Relaxed crystal structures

HfTi4Bi4 (I4/m), relaxed in r2SCAN:
{"group": "I4/m", "cell": {"a": 10.719, "c": 3.816}, "sites": [["Hf", "2a", 0, 0, 0], ["Ti", "8h", 0.3118, 0.381, 0], ["Bi", "8h", 0.0614, 0.283, 0]]}

HfTi2Sb (Cmcm), relaxed in r2SCAN:
{"group": "Cmcm", "cell": {"a": 3.923, "b": 20.227, "c": 3.957}, "sites": [["Hf", "4c", 0, 0.1991, 0.25], ["Ti", "4c", 0, 0.5541, 0.25], ["Ti", "4c", 0, 0.9466, 0.25], ["Sb", "4c", 0, 0.3431, 0.25]]}

HfTi2Sb (P42/mmc), relaxed in r2SCAN:
{"group": "P4_2/mmc", "cell": {"a": 5.338, "c": 5.403}, "sites": [["Hf", "2e", 0, 0, 0.25], ["Ti", "4k", 0.2481, 0.5, 0.5], ["Sb", "2c", 0, 0.5, 0]]}

HfTi2Al5 (I4/mmm), relaxed in r2SCAN:
{"group": "I4/mmm", "cell": {"a": 3.985, "c": 16.543}, "sites": [["Hf", "2a", 0, 0, 0], ["Ti", "4e", 0, 0, 0.2429], ["Al", "2b", 0, 0, 0.5], ["Al", "8g", 0, 0.5, 0.129]]}

Ti2N (P42/mnm), no spin, relaxed in r2SCAN:
{"group": "P4_2/mnm", "cell": {"a": 4.935, "c": 3.023}, "sites": [["Ti", "4f", 0.2971, 0.2971, 0], ["N", "2a", 0, 0, 0]]}

HfTi2Ge (Cmcm), relaxed in r2SCAN:
{"group": "Cmcm", "cell": {"a": 3.48, "b": 10.197, "c": 8.038}, "sites": [["Hf", "4c", 0, 0.4441, 0.25], ["Ti", "8f", 0, 0.1373, 0.0398], ["Ge", "4c", 0, 0.7312, 0.25]]}
